Relaxed structures from a DFT study of these cases:
- an O vacancy near the interface of amorphous Al2O3 on amorphous In3GaZn2O8
- an O vacancy with added H near the interface of amorphous Al2O3 on amorphous In3GaZn2O8

They can include metastable forms and reference structures, such as a clean host or a free molecule. Learned potentials proposed many of the starting structures, and made any amorphous part.

A periodic cell (Al52Ga10HIn30O157Zn20, charge +3), relaxed in HSE06:
270
Lattice="11 0 0 0 11 0 0 0 26.1985" pbc="T T T"
O 0.314 10.034 0.215
O 7.525 9.442 0.271
In 8.233 3.498 0.387
O 5.42 7.116 0.374
In 2.559 3.71 0.625
Zn 3.609 0.304 0.729
Zn 6.899 0.214 0.758
O 9.186 5.164 0.995
Ga 5.703 5.277 0.973
O 6.034 3.226 1.108
In 3.424 7.426 1.1
O 1.294 7.686 1.148
In 9.384 9.081 1.075
O 3.844 5.186 1.39
In 0.065 5.987 1.408
Zn 0.065 2.388 1.605
O 9.198 2.231 1.681
O 3.27 9.643 1.723
O 3.314 2.01 1.885
Zn 1.334 9.696 1.941
O 1.04 3.945 2.281
O 5.851 0.127 2.408
O 9.454 7.463 2.388
O 0.873 0.763 2.554
O 8.863 10.485 2.574
In 5.37 2.133 2.729
O 6.486 5.708 2.68
Zn 8.43 5.72 2.699
O 3.944 7.235 3.136
Ga 2.355 1.514 3.435
Zn 4.112 5.138 3.376
Ga 10.335 0.073 3.485
Zn 8.897 2.704 3.504
In 4.264 9.436 3.544
O 0.562 6.474 3.617
O 0.241 9.414 3.62
O 7.174 1.963 3.906
O 9.428 4.494 4.007
Ga 10.199 7.713 4.084
In 7.259 10.689 4.096
O 4.713 3.475 4.176
Zn 2.319 7.068 4.25
O 6.126 8.928 4.188
O 3.504 0.313 4.273
In 0.634 4.412 4.316
In 6.378 6.89 4.538
O 10.059 1.474 4.598
O 2.659 5.242 4.815
O 1.783 2.543 4.862
O 8.506 7.111 4.966
O 2.941 8.657 5.2
Zn 1.178 9.441 5.349
In 6.345 2.859 5.581
O 8.803 10.167 5.564
O 6.83 4.966 5.656
O 6.351 0.5 5.944
O 10.8 8.084 5.884
Zn 4.331 0.496 5.994
In 8.932 5 6.024
In 3.178 3.8 6.103
O 0.07 4.802 6.325
O 5.209 6.947 6.292
In 9.145 1.041 6.438
Zn 1.193 1.515 6.46
O 4.57 2.36 6.614
O 8.148 2.945 6.748
In 8.815 8.383 6.737
O 1.251 10.597 6.837
Zn 0.333 6.556 7.045
In 3.855 8.238 7.065
Zn 5.866 5.437 7.299
O 10.66 1.791 7.548
O 9.297 6.441 7.633
O 4.324 10.295 7.592
O 2.161 2.801 7.685
O 1.726 7.759 7.865
O 7.171 8.802 7.931
In 6.429 10.792 7.939
O 4.18 4.674 8.071
Ga 0.889 9.464 8.193
O 8.33 0.573 8.365
In 4.04 2.527 8.672
In 7.802 2.775 8.835
In 0.421 3.061 8.915
O 6.835 4.817 8.948
O 10.157 9.217 8.877
O 5.967 1.683 8.967
O 4.325 8 9.148
Zn 8.649 5.602 9.266
O 9.526 3.839 9.638
In 6.47 8.073 9.705
In 3.893 10.107 9.75
Zn 2.199 7.529 9.794
O 1.792 9.695 9.805
O 3.267 1.115 10.03
In 4.733 5.24 10.002
In 9.301 10.993 10.06
O 5.997 10.075 10.243
O 10.833 1.347 10.402
O 1.729 3.694 10.405
O 8.422 7.223 10.423
Ga 10.092 8.061 10.39
O 0.465 6.907 10.625
Zn 1.504 0.445 10.698
O 4.658 3.285 10.727
O 8.042 1.719 10.876
Zn 6.034 1.771 10.96
O 3.135 6.327 11.01
O 5.899 6.559 11.124
Ga 2.994 2.745 11.505
In 9.683 2.697 11.637
O 9.782 9.513 11.579
In 1.394 5.307 11.774
O 3.666 9.485 11.941
Zn 7.635 6.806 12.234
Zn 5.558 10.241 12.24
O 2.075 1.346 12.342
H 6.879 4.391 12.263
In 4.389 7.462 12.314
O 10.683 4.22 12.488
O 5.489 1.103 12.687
O 3.012 4.137 12.734
O 7.614 4.776 12.744
O 6.169 8.527 12.855
O 10.099 1.525 13.436
Ga 9.921 8.97 13.372
Ga 0.934 1.449 13.742
O 8.617 7.656 13.66
O 0.638 8.364 13.694
In 2.491 9.476 13.676
O 3.341 7.535 14.029
O 1.128 5.608 14.111
Al 10.998 4.276 14.208
Ga 6.095 1.383 14.365
Al 7.869 4.251 14.441
O 7.569 2.525 14.512
Zn 3.065 4.509 14.513
O 1.366 10.934 14.627
In 7.062 8.742 14.699
O 1.058 2.975 14.758
O 9.42 9.966 14.882
O 9.49 4.67 15.03
Al 0.834 7.115 14.95
O 6.503 10.704 15.033
In 9.189 1.126 15.304
O 7.199 5.584 15.408
O 3.123 9.407 15.733
O 10.294 7.317 15.821
O 4.001 5.767 15.868
Al 3.639 7.656 15.89
O 5.266 1.646 16.03
Al 8.843 6.296 16.039
O 5.616 7.682 15.959
O 1.933 6.962 16.286
Al 9.828 8.982 16.345
Al 1.884 10.529 16.345
O 2.967 3.61 16.36
Al 5.692 5.849 16.414
Al 1.247 2.705 16.61
O 8.139 8.209 16.609
O 10.429 2.215 16.654
Al 6.246 0.285 16.839
O 8.078 0.399 16.917
O 2.056 1.176 16.901
Al 2.333 5.305 16.857
Al 4.499 2.91 17.034
O 0.328 9.733 16.977
O 0.658 4.426 17.052
O 5.711 4.192 17.212
Al 9.858 3.776 17.378
O 8.921 5.328 17.52
Al 6.516 8.206 17.535
O 5.559 9.796 17.477
O 8.147 3.038 17.649
O 3.88 7.732 17.921
Al 7.291 4.54 18.045
O 6.584 6.373 17.971
O 2.602 10.264 18.203
Al 8.042 1.452 18.335
Al 4.099 9.399 18.379
O 4.053 2.145 18.521
O 6.359 1.04 18.628
O 2.56 5.363 18.581
Al 0.869 9.625 18.723
Al 2.497 1.153 18.768
O 1.386 2.635 18.781
Al 2.805 7.009 19.138
O 10.181 3.556 19.181
Al 1.118 4.42 19.197
O 1.383 8.023 19.274
O 6.804 8.463 19.27
O 10.175 9.117 19.28
O 0.782 0.27 19.533
O 9.291 0.973 19.464
O 0.042 5.791 19.502
Al 10.861 1.917 19.554
Al 7.206 6.761 19.728
O 7.522 4.738 19.823
Al 5.073 1.561 19.894
Al 9.43 5.074 19.987
Al 10.657 7.466 19.959
O 8.914 6.829 20.071
O 4.492 9.408 20.121
Al 9.427 10.365 20.246
O 3.36 0.841 20.42
Al 6.27 9.707 20.462
O 3.502 6.746 20.739
O 5.905 2.843 20.94
O 5.982 6.324 20.933
O 1.813 4.301 20.955
O 7.936 10.055 21.009
O 5.788 0.386 21.133
O 0.395 1.935 21.275
Al 6.172 4.582 21.305
Al 3.644 10.338 21.433
Al 0.869 0.219 21.459
O 1.922 9.806 21.488
O 9.836 4.64 21.651
Al 2.905 5.447 21.743
O 0.091 7.439 21.681
O 10.316 10.461 21.742
Al 4.895 7.451 21.811
O 6.141 8.753 22.045
Al 1.317 3.09 22.132
Al 6.552 1.66 22.219
O 4.338 4.535 22.288
Al 1.632 8.164 22.41
Al 0.069 5.767 22.559
O 3.524 8.449 22.615
O 8.174 2.313 22.679
Al 7.577 9.569 22.665
O 7.168 4.831 22.824
O 1.847 6.322 22.847
O 2.696 2.374 23.008
Al 8.82 4.122 23.008
O 4.006 10.959 23.161
O 0.973 0.399 23.394
O 0.614 4.064 23.365
Al 10.42 10.008 23.43
O 7.039 0.085 23.501
Al 4.118 3.28 23.489
O 8.965 8.895 23.497
O 5.554 2.254 23.64
O 5.058 6.727 23.583
Al 2.621 0.791 23.815
O 9.738 5.862 23.776
O 0.705 8.821 23.882
Al 6.466 5.81 24.133
Al 8.549 1.523 24.242
Al 4.071 8.068 24.238
Al 5.406 10.913 24.271
Al 9.186 7.364 24.426
O 9.819 0.325 24.575
O 9.341 3.333 24.622
O 7.466 7.134 24.797
O 5.333 9.204 24.819
Al 0.067 3.799 24.988
O 3.985 3.34 25.267
Al 0.526 0.558 25.353
O 2.759 8.008 25.357
O 2.347 0.486 25.487
O 6.425 4.64 25.462
O 7.434 1.797 25.612
Al 5.675 2.594 25.552
Al 0.954 8.384 25.63
O 5.177 0.779 25.815
O 10.206 7.74 25.802
Al 6.487 8.249 25.781
O 0.514 2.284 25.854
O 0.988 4.91 25.994

A periodic cell (Al52Ga10HIn30O157Zn20, charge +3), relaxed in HSE06:
270
Lattice="11 0 0 0 11 0 0 0 26.1985" pbc="T T T"
O 0.309 10.04 0.208
O 7.522 9.45 0.26
In 8.228 3.512 0.376
O 5.414 7.125 0.369
In 2.554 3.715 0.616
Zn 3.604 0.31 0.721
Zn 6.899 0.223 0.752
O 9.18 5.175 0.99
Ga 5.697 5.285 0.968
O 6.028 3.233 1.1
In 3.417 7.431 1.094
O 1.287 7.692 1.142
In 9.378 9.084 1.065
O 3.838 5.191 1.385
In 0.061 5.991 1.401
Zn 0.058 2.396 1.596
O 9.19 2.241 1.67
O 3.263 9.648 1.716
O 3.306 2.014 1.879
Zn 1.327 9.701 1.936
O 1.033 3.953 2.273
O 5.847 0.133 2.399
O 9.447 7.471 2.383
O 0.865 0.771 2.548
O 8.855 10.491 2.563
In 5.365 2.139 2.721
O 6.48 5.714 2.674
Zn 8.424 5.727 2.695
O 3.931 7.237 3.131
Ga 2.348 1.52 3.433
Zn 4.099 5.136 3.373
Ga 10.326 0.079 3.477
Zn 8.885 2.708 3.494
In 4.251 9.435 3.54
O 0.551 6.477 3.614
O 0.234 9.42 3.617
O 7.166 1.965 3.905
O 9.418 4.496 4.002
Ga 10.189 7.718 4.08
In 7.249 10.691 4.09
O 4.704 3.475 4.17
Zn 2.308 7.069 4.247
O 6.115 8.931 4.183
O 3.492 0.312 4.267
In 0.623 4.413 4.311
In 6.368 6.891 4.532
O 10.046 1.479 4.589
O 2.648 5.243 4.814
O 1.775 2.545 4.864
O 8.496 7.112 4.961
O 2.927 8.658 5.199
Zn 1.167 9.448 5.348
In 6.329 2.859 5.58
O 8.792 10.167 5.555
O 6.817 4.966 5.651
O 6.342 0.505 5.946
O 10.787 8.087 5.883
Zn 4.322 0.494 5.985
In 8.917 4.997 6.021
In 3.161 3.811 6.117
O 0.057 4.8 6.32
O 5.197 6.946 6.284
In 9.128 1.045 6.425
Zn 1.183 1.519 6.465
O 4.55 2.358 6.61
In 8.801 8.382 6.734
O 8.132 2.949 6.75
O 1.232 10.598 6.842
Zn 0.316 6.553 7.038
In 3.845 8.233 7.06
Zn 5.85 5.435 7.293
O 10.64 1.809 7.534
O 9.281 6.434 7.631
O 4.314 10.292 7.581
O 2.143 2.815 7.698
O 1.712 7.742 7.862
O 7.161 8.806 7.929
In 6.413 10.798 7.945
O 4.175 4.669 8.08
Ga 0.876 9.448 8.189
O 8.32 0.572 8.351
In 4.032 2.515 8.67
In 7.801 2.772 8.84
In 0.398 3.064 8.913
O 6.822 4.82 8.947
O 10.143 9.201 8.874
O 5.965 1.694 8.983
O 4.311 7.996 9.144
Zn 8.632 5.606 9.273
O 9.508 3.835 9.662
In 6.462 8.075 9.703
In 3.873 10.099 9.735
Zn 2.2 7.494 9.783
O 1.775 9.667 9.801
O 3.23 1.099 10
In 4.773 5.213 10.019
In 9.284 10.974 10.041
O 5.976 10.073 10.23
O 10.827 1.321 10.38
O 8.421 7.23 10.434
Ga 10.091 8.062 10.405
O 1.634 3.687 10.464
Zn 1.492 0.413 10.693
O 4.602 3.266 10.719
O 0.459 6.901 10.654
O 8.047 1.683 10.88
Zn 6.042 1.828 10.99
O 3.131 6.294 11.004
O 5.905 6.567 11.129
Ga 2.949 2.745 11.499
In 9.709 2.628 11.643
O 9.813 9.533 11.577
In 1.365 5.32 11.82
O 3.631 9.481 11.93
Zn 5.516 10.26 12.217
O 2.069 1.325 12.331
Zn 7.603 6.825 12.252
In 4.369 7.461 12.285
O 10.577 4.237 12.555
H 8.982 4.88 12.628
O 5.479 1.112 12.691
O 2.962 4.127 12.748
O 6.122 8.548 12.843
O 8.026 4.903 12.862
Ga 9.917 9.021 13.38
O 10.137 1.518 13.452
O 8.578 7.765 13.646
O 0.605 8.346 13.737
In 2.476 9.432 13.679
Ga 0.97 1.414 13.76
O 3.345 7.513 14.015
O 1.06 5.594 14.131
Al 0.018 4.197 14.276
Ga 6.101 1.402 14.361
O 7.567 2.537 14.506
Al 7.968 4.251 14.535
Zn 3.083 4.421 14.532
O 1.383 10.901 14.635
In 7.026 8.78 14.675
O 1.129 2.931 14.778
O 9.439 10.012 14.9
Al 0.766 7.089 14.991
O 6.494 10.722 15.045
In 9.211 1.166 15.324
O 9.576 4.344 15.266
O 7.281 5.609 15.472
O 3.145 9.392 15.731
O 4.018 5.771 15.864
O 10.235 7.327 15.877
Al 3.636 7.646 15.869
O 5.282 1.667 16.032
O 5.631 7.691 15.955
Al 8.716 6.494 16.307
O 1.929 6.958 16.276
Al 1.919 10.518 16.35
O 3.004 3.611 16.371
Al 5.704 5.857 16.421
Al 9.836 9.043 16.357
O 10.488 2.149 16.716
Al 1.288 2.68 16.658
O 8.129 8.266 16.673
Al 6.254 0.309 16.845
Al 2.355 5.307 16.848
O 8.089 0.4 16.917
O 2.13 1.162 16.893
O 0.698 4.426 17.026
O 0.352 9.742 16.978
Al 4.523 2.912 17.052
Al 9.872 3.807 17.232
O 5.723 4.209 17.225
O 5.548 9.827 17.492
O 8.165 3.053 17.581
O 8.941 5.358 17.62
Al 6.471 8.238 17.552
O 3.906 7.73 17.924
O 6.619 6.397 17.953
Al 7.303 4.524 18.057
O 2.609 10.255 18.21
Al 8.064 1.48 18.314
Al 4.098 9.399 18.396
O 4.067 2.157 18.537
O 6.378 1.087 18.614
O 2.57 5.368 18.572
O 1.415 2.638 18.742
Al 0.878 9.634 18.725
Al 2.519 1.148 18.771
O 10.207 3.574 19.111
Al 2.807 7.01 19.133
Al 1.108 4.426 19.164
O 1.39 8.032 19.27
O 6.779 8.467 19.281
O 10.178 9.133 19.269
O 0.79 0.284 19.511
O 9.292 0.99 19.457
Al 10.866 1.932 19.498
O 0.059 5.813 19.488
Al 7.208 6.771 19.733
O 7.51 4.734 19.823
Al 5.088 1.57 19.898
Al 9.441 5.079 19.919
O 8.916 6.84 20.045
Al 10.658 7.48 19.951
O 4.489 9.405 20.137
Al 9.422 10.381 20.237
O 3.37 0.833 20.421
Al 6.267 9.712 20.477
O 3.504 6.753 20.733
O 5.902 2.851 20.947
O 1.811 4.307 20.932
O 5.981 6.332 20.93
O 7.94 10.043 21.005
O 5.812 0.397 21.12
O 0.397 1.953 21.233
Al 6.17 4.589 21.303
Al 0.862 0.24 21.44
Al 3.624 10.325 21.44
O 1.901 9.812 21.474
O 9.826 4.655 21.607
Al 2.899 5.45 21.727
O 0.075 7.458 21.672
O 10.31 10.483 21.731
Al 4.891 7.46 21.805
Al 1.31 3.1 22.109
O 6.139 8.761 22.055
Al 6.558 1.667 22.219
O 4.334 4.546 22.281
Al 1.618 8.172 22.401
Al 0.055 5.775 22.524
O 3.515 8.466 22.606
O 8.179 2.324 22.671
Al 7.579 9.578 22.666
O 7.165 4.84 22.819
O 1.833 6.329 22.823
O 2.69 2.39 22.996
Al 8.825 4.142 22.984
O 4.001 10.971 23.152
O 0.594 4.069 23.341
O 0.97 0.419 23.374
Al 10.421 10.024 23.417
O 7.034 0.094 23.493
Al 4.116 3.289 23.479
O 8.968 8.908 23.494
O 5.551 2.262 23.634
O 5.05 6.738 23.576
O 9.725 5.871 23.746
Al 2.616 0.808 23.803
O 0.704 8.837 23.875
Al 6.46 5.819 24.126
Al 8.559 1.548 24.238
Al 4.064 8.079 24.23
Al 5.402 10.922 24.264
Al 9.183 7.37 24.412
O 9.821 0.339 24.566
O 9.338 3.348 24.611
O 7.461 7.145 24.786
O 5.324 9.214 24.816
Al 0.067 3.805 24.972
Al 0.524 0.566 25.347
O 3.979 3.346 25.259
O 2.752 8.01 25.348
O 2.343 0.492 25.474
Al 5.671 2.601 25.545
O 6.418 4.652 25.457
O 7.433 1.809 25.602
Al 0.949 8.391 25.622
O 5.174 0.787 25.81
O 0.513 2.293 25.845
O 10.203 7.741 25.79
Al 6.48 8.258 25.774
O 0.985 4.915 25.981

A periodic cell (Al52Ga10HIn30O157Zn20, charge +1), relaxed in HSE06:
270
Lattice="11 0 0 0 11 0 0 0 26.1985" pbc="T T T"
O 7.529 9.46 0.246
O 0.328 10.054 0.196
In 8.253 3.512 0.385
In 2.581 3.762 0.643
O 5.539 7.174 0.612
Zn 6.907 0.219 0.792
Zn 3.586 0.345 0.755
O 9.237 5.166 1.024
Ga 5.746 5.293 1.04
O 5.99 3.193 1.142
In 3.47 7.465 1.081
O 1.316 7.702 1.129
In 9.376 9.087 1.077
O 3.873 5.223 1.411
In 0.1 6.003 1.405
Zn 0.067 2.425 1.595
O 9.197 2.259 1.709
O 3.272 9.679 1.737
O 3.311 2.042 1.909
Zn 1.333 9.698 1.934
O 1.049 3.991 2.266
O 5.868 0.134 2.442
O 9.464 7.488 2.41
O 0.875 0.797 2.558
O 8.87 10.495 2.583
Zn 8.467 5.728 2.717
In 5.362 2.135 2.784
O 6.524 5.664 2.764
O 3.932 7.276 3.139
Zn 4.145 5.186 3.404
Ga 10.346 0.093 3.487
Ga 2.361 1.529 3.454
Zn 8.898 2.717 3.536
O 0.586 6.513 3.622
O 0.265 9.442 3.63
In 4.282 9.456 3.558
O 7.175 1.975 3.951
O 9.454 4.504 4.027
Ga 10.215 7.741 4.111
In 7.277 10.703 4.146
O 4.733 3.517 4.207
O 6.148 8.943 4.204
O 3.557 0.363 4.286
In 0.662 4.451 4.313
Zn 2.341 7.111 4.286
O 10.044 1.47 4.618
In 6.434 6.916 4.582
O 2.683 5.277 4.83
O 1.787 2.58 4.856
O 8.547 7.143 5.01
O 2.981 8.704 5.228
Zn 1.21 9.472 5.37
In 6.361 2.898 5.625
O 8.823 10.164 5.602
O 6.867 5.005 5.695
O 10.843 8.113 5.899
Zn 4.373 0.518 6.036
O 6.401 0.508 6.012
In 8.975 5.022 6.047
In 3.187 3.836 6.13
O 0.114 4.854 6.309
O 5.226 6.993 6.312
In 9.136 1.041 6.476
Zn 1.2 1.561 6.466
O 4.582 2.393 6.626
O 8.167 2.971 6.773
In 8.87 8.418 6.832
O 1.258 10.645 6.846
Zn 0.402 6.593 7.053
In 3.922 8.309 7.126
Zn 5.876 5.487 7.322
O 10.653 1.88 7.512
O 9.369 6.457 7.641
O 4.34 10.344 7.634
O 2.166 2.823 7.687
O 1.809 7.8 7.861
O 7.215 8.787 8.043
In 6.46 10.795 8.032
O 4.212 4.715 8.103
Ga 0.953 9.499 8.211
O 8.377 0.592 8.427
In 4.032 2.572 8.697
O 10.212 9.22 8.839
In 7.816 2.799 8.867
O 6.875 4.834 8.938
O 5.975 1.748 8.959
In 0.404 3.009 8.988
Zn 8.666 5.644 9.242
O 4.379 8.103 9.251
O 9.534 3.9 9.693
Zn 2.348 7.577 9.787
O 1.844 9.726 9.827
In 6.57 8.21 9.938
In 3.97 10.179 9.88
In 4.888 5.212 10.048
O 3.253 1.155 10.051
In 9.288 0.115 10.208
O 6.075 10.238 10.225
O 1.799 3.688 10.336
O 10.84 1.433 10.445
O 8.536 7.227 10.436
Ga 10.181 8.097 10.354
O 0.58 6.961 10.584
Zn 1.475 0.464 10.685
O 4.639 3.288 10.745
O 8.037 1.773 10.894
Zn 6.035 1.737 10.967
O 3.248 6.329 11.014
O 6.026 6.531 11.162
Ga 2.991 2.717 11.522
In 1.472 5.302 11.622
O 9.88 9.527 11.582
In 9.441 3.049 11.773
O 3.709 9.555 12.024
Zn 7.869 6.387 12.139
In 4.476 7.504 12.298
O 2.054 1.314 12.353
O 10.873 4.354 12.573
O 7.988 4.502 12.59
O 5.375 1.288 12.716
O 6.216 8.6 12.684
O 2.835 4.11 12.757
Zn 5.503 10.391 12.795
Ga 9.928 8.885 13.347
O 9.981 1.568 13.36
O 8.661 7.531 13.553
In 2.423 9.408 13.642
Ga 0.811 1.388 13.662
O 0.617 8.194 13.732
O 3.372 7.522 14.002
Ga 5.793 2.168 14.248
H 5.152 3.674 14.193
Al 0.116 4.255 14.302
Al 7.951 4.267 14.308
Zn 3.462 4.375 14.461
O 7.576 2.572 14.595
In 7.098 8.539 14.565
O 1.238 10.849 14.558
O 6.37 10.482 14.673
O 0.95 2.807 14.796
O 1.292 5.444 14.772
O 9.395 9.908 14.834
O 9.542 4.656 15.033
Al 0.826 7.098 15.117
In 9.06 1.1 15.219
O 7.224 5.578 15.316
O 3.117 9.433 15.677
O 3.99 5.757 15.834
O 5.196 1.583 15.943
O 10.247 7.264 15.913
O 5.617 7.645 15.893
Al 3.661 7.664 15.86
Al 8.883 6.117 16.031
Al 6.11 0.076 16.287
O 2.933 3.535 16.304
Al 9.759 8.954 16.33
Al 1.822 10.493 16.268
Al 5.698 5.816 16.363
O 1.967 7.111 16.428
Al 1.169 2.613 16.599
Al 2.195 5.257 16.59
O 8.087 8.265 16.584
O 10.304 2.074 16.675
O 7.803 0.385 16.788
O 2.028 1.111 16.873
O 0.278 9.714 16.939
Al 4.45 2.863 16.989
O 0.54 4.286 17.104
O 5.679 4.152 17.171
Al 9.737 3.586 17.446
O 5.502 9.825 17.358
O 8.825 5.154 17.516
Al 6.485 8.221 17.473
O 7.989 2.879 17.846
O 6.564 6.369 17.933
O 3.95 7.752 17.875
Al 7.203 4.449 18.098
O 2.586 10.229 18.199
Al 4.101 9.411 18.346
Al 7.881 1.222 18.355
O 2.482 5.311 18.364
O 4.15 2.019 18.474
Al 2.493 1.098 18.728
Al 0.824 9.606 18.675
O 1.371 2.559 18.75
Al 2.695 6.966 18.864
Al 1.077 4.384 19.058
O 6.426 0.602 19.152
O 10.136 3.48 19.222
O 1.312 7.995 19.171
O 6.785 8.529 19.216
O 9.306 0.868 19.349
O 10.13 9.091 19.253
O 10.993 5.747 19.449
O 0.783 0.209 19.543
Al 10.848 1.849 19.547
Al 7.17 6.798 19.681
O 7.444 4.763 19.853
Al 10.636 7.435 19.902
Al 5.036 1.55 19.98
Al 9.387 5.046 19.965
O 8.883 6.816 20.008
O 4.505 9.388 20.129
Al 6.344 9.992 20.285
Al 9.453 10.343 20.254
O 3.308 0.884 20.412
O 3.406 6.781 20.487
O 1.825 4.3 20.855
O 5.896 6.408 20.869
O 5.874 2.851 20.963
O 7.941 10.21 21.048
O 0.43 1.905 21.263
Al 6.088 4.655 21.324
Al 4.781 7.777 21.263
O 5.538 0.386 21.381
Al 0.935 0.193 21.464
O 2.047 9.82 21.54
Al 3.762 10.486 21.484
O 9.784 4.655 21.64
Al 2.907 5.51 21.591
O 0.091 7.445 21.619
O 10.386 10.414 21.722
O 6.124 8.81 21.935
Al 1.353 3.111 22.07
O 4.319 4.594 22.198
Al 6.47 1.7 22.3
Al 1.654 8.154 22.368
Al 0.061 5.769 22.516
O 3.587 8.258 22.559
Al 7.511 9.584 22.64
O 8.13 2.298 22.687
O 7.137 4.858 22.83
O 1.843 6.305 22.752
O 2.731 2.429 23.005
Al 8.773 4.096 22.979
O 0.606 4.056 23.309
O 3.944 10.918 23.286
O 0.991 0.417 23.417
Al 10.405 9.991 23.416
Al 4.11 3.418 23.512
O 8.93 8.904 23.455
O 6.993 0.089 23.553
O 5.548 2.394 23.684
O 9.785 5.895 23.773
O 0.698 8.799 23.847
Al 2.618 0.87 23.868
O 4.957 6.431 24.1
Al 8.509 1.498 24.249
Al 6.506 5.764 24.236
Al 4.096 7.901 24.194
Al 5.377 10.803 24.332
Al 9.201 7.388 24.408
O 9.8 0.315 24.546
O 9.314 3.358 24.591
O 7.506 7.121 24.826
O 5.342 9.097 24.792
Al 0.052 3.828 24.943
Al 0.5 0.588 25.34
O 3.987 3.391 25.297
O 2.775 8.047 25.334
O 2.317 0.613 25.541
O 7.434 1.786 25.643
Al 5.662 2.582 25.587
O 6.578 4.622 25.587
Al 0.973 8.402 25.61
O 5.165 0.755 25.821
O 0.416 2.307 25.836
O 10.211 7.779 25.792
Al 6.5 8.212 25.805
O 1.002 4.915 25.962
